Relaxed crystal structures

Na2Pb2O3 (R32), relaxed in r2SCAN:
{"group": "R32", "cell": {"a": 5.935, "c": 12.876}, "sites": [["Na", "3a", 0, 0, 0], ["Na", "3b", 0, 0, 0.5], ["Pb", "6c", 0, 0, 0.2441], ["O", "9d", 0.3862, 0, 0]]}

KNaPb2O3 (R32), relaxed in r2SCAN:
{"group": "R32", "cell": {"a": 5.97, "c": 13.787}, "sites": [["Na", "3a", 0, 0, 0], ["K", "3b", 0, 0, 0.5], ["Pb", "6c", 0, 0, 0.2513], ["O", "9d", 0.3822, 0, 0]]}

NaAcO (P4/nmm), relaxed in r2SCAN:
{"group": "P4/nmm", "origin": 1, "cell": {"a": 4.334, "c": 10.038}, "sites": [["O", "2a", 0, 0, 0], ["Ac", "2c", 0, 0.5, 0.1207], ["Na", "2c", 0, 0.5, 0.5822]]}

NaAcO2 (R-3m), relaxed in HSE06:
{"group": "R-3m", "cell": {"a": 3.796, "c": 16.898}, "sites": [["Na", "3a", 0, 0, 0], ["Ac", "3b", 0, 0, 0.5], ["O", "6c", 0, 0, 0.2402]]}

NaAcO2 (I41/amd), relaxed in HSE06:
{"group": "I4_1/amd", "origin": 1, "cell": {"a": 4.906, "c": 12.088}, "sites": [["Ac", "4a", 0, 0, 0], ["Na", "4b", 0, 0, 0.5], ["O", "8e", 0, 0, 0.2122]]}

K2Na3NpO6 (C2/m), relaxed in r2SCAN:
{"group": "C2/m", "cell": {"a": 6.298, "b": 11.071, "c": 5.783, "beta": 112.27}, "sites": [["Na", "2a", 0, 0, 0], ["Na", "4g", 0, 0.35, 0], ["K", "4h", 0, 0.1699, 0.5], ["Np", "2d", 0, 0.5, 0.5], ["O", "4i", 0.3067, 0, 0.7063], ["O", "8j", 0.2042, 0.3712, 0.732]]}

NaBiO2 (R-3m), relaxed in r2SCAN:
{"group": "R-3m", "cell": {"a": 3.512, "c": 16.878}, "sites": [["Na", "3a", 0, 0, 0], ["Bi", "3b", 0, 0, 0.5], ["O", "6c", 0, 0, 0.2444]]}
